Relaxed crystal structures

PrTeSe2 (Cmcm), relaxed in r2SCAN+D4:
{"group": "Cmcm", "cell": {"a": 4.085, "b": 25.547, "c": 4.184}, "sites": [["Pr", "4c", 0, 0.174, 0.25], ["Te", "4c", 0, 0.9295, 0.25], ["Se", "4c", 0, 0.2948, 0.25], ["Se", "4c", 0, 0.5769, 0.25]]}

WTeSe (C2/m), relaxed in r2SCAN+D4:
{"group": "C2/m", "cell": {"a": 15.178, "b": 3.356, "c": 6.245, "beta": 114.39}, "sites": [["W", "4i", 0.2428, 0, 0.3161], ["Te", "4i", 0.1393, 0, 0.8198], ["Se", "4i", 0.3849, 0, 0.7155]]}

As2TeSe6 (C2/m), relaxed in r2SCAN+D4:
{"group": "C2/m", "cell": {"a": 16.24, "b": 3.712, "c": 7.51, "beta": 104.04}, "sites": [["As", "4i", 0.3285, 0, 0.6611], ["Te", "2a", 0, 0, 0], ["Se", "4i", 0.1665, 0, 0.5861], ["Se", "4i", 0.176, 0, 0.089], ["Se", "4i", 0.4981, 0, 0.27]]}

TeSe2 (P-3m1), no spin, relaxed in r2SCAN+D4:
{"group": "P-3m1", "cell": {"a": 3.948, "c": 6.147}, "sites": [["Te", "1a", 0, 0, 0], ["Se", "2d", "1/3", "2/3", 0.2703]]}

MoTeSe (P-3m1), relaxed in r2SCAN+D4:
{"group": "P-3m1", "cell": {"a": 3.425, "c": 13.732}, "sites": [["Mo", "2d", "1/3", "2/3", 0.2341], ["Te", "2d", "1/3", "2/3", 0.6312], ["Se", "2d", "1/3", "2/3", 0.8826]]}

HfTeSe4 (P2/m), relaxed in r2SCAN+D4:
{"group": "P2/m", "cell": {"a": 6.241, "b": 3.843, "c": 6.801, "beta": 90.68}, "sites": [["Hf", "1a", 0, 0, 0], ["Te", "1f", 0, 0.5, 0.5], ["Se", "2m", 0.2546, 0, 0.32], ["Se", "2n", 0.2473, 0.5, 0.8434]]}

Te2Se (P63mc), relaxed in r2SCAN+D4:
{"group": "P6_3mc", "cell": {"a": 4.076, "c": 12.823}, "sites": [["Te", "2a", 0, 0, 0], ["Te", "2b", "1/3", "2/3", 0.1459], ["Se", "2b", "1/3", "2/3", 0.7712]]}

Te2Se (P3m1), relaxed in r2SCAN+D4:
{"group": "P3m1", "cell": {"a": 4.084, "c": 6.326}, "sites": [["Te", "1a", 0, 0, 0], ["Se", "1b", "1/3", "2/3", 0.2534], ["Te", "1c", "2/3", "1/3", 0.7044]]}

HfTeSe4 (P2/m), relaxed in r2SCAN+rVV10:
{"group": "P2/m", "cell": {"a": 6.169, "b": 3.836, "c": 6.791, "beta": 90.7}, "sites": [["Hf", "1a", 0, 0, 0], ["Te", "1f", 0, 0.5, 0.5], ["Se", "2m", 0.258, 0, 0.3201], ["Se", "2n", 0.2507, 0.5, 0.8436]]}

SbAsTeSe2 (R3m), relaxed in r2SCAN+D4:
{"group": "R3m", "cell": {"a": 3.995, "c": 29.298}, "sites": [["Sb", "3a", 0, 0, 0], ["As", "3a", 0, 0, 0.2122], ["Te", "3a", 0, 0, 0.8247], ["Se", "3a", 0, 0, 0.387], ["Se", "3a", 0, 0, 0.6038]]}

Sb2TeSe2 (R-3m), relaxed in r2SCAN+D4:
{"group": "R-3m", "cell": {"a": 4.119, "c": 29.776}, "sites": [["Sb", "6c", 0, 0, 0.4026], ["Te", "3a", 0, 0, 0], ["Se", "6c", 0, 0, 0.214]]}

Bi2TeSe2 (R-3m), relaxed in r2SCAN+D4:
{"group": "R-3m", "cell": {"a": 4.241, "c": 30.092}, "sites": [["Bi", "6c", 0, 0, 0.4039], ["Te", "3a", 0, 0, 0], ["Se", "6c", 0, 0, 0.2131]]}

BiTeSe (C2/m), relaxed in r2SCAN+D4:
{"group": "C2/m", "cell": {"a": 16.062, "b": 4.344, "c": 5.968, "beta": 106.55}, "sites": [["Bi", "4i", 0.1624, 0, 0.2504], ["Te", "4i", 0.4799, 0, 0.7539], ["Se", "4i", 0.2091, 0, 0.7219]]}

Bi2TeSe2 (R-3m), relaxed in rev-vdW-DF2:
{"group": "R-3m", "cell": {"a": 4.263, "c": 29.463}, "sites": [["Bi", "6c", 0, 0, 0.4055], ["Te", "3a", 0, 0, 0], ["Se", "6c", 0, 0, 0.2095]]}
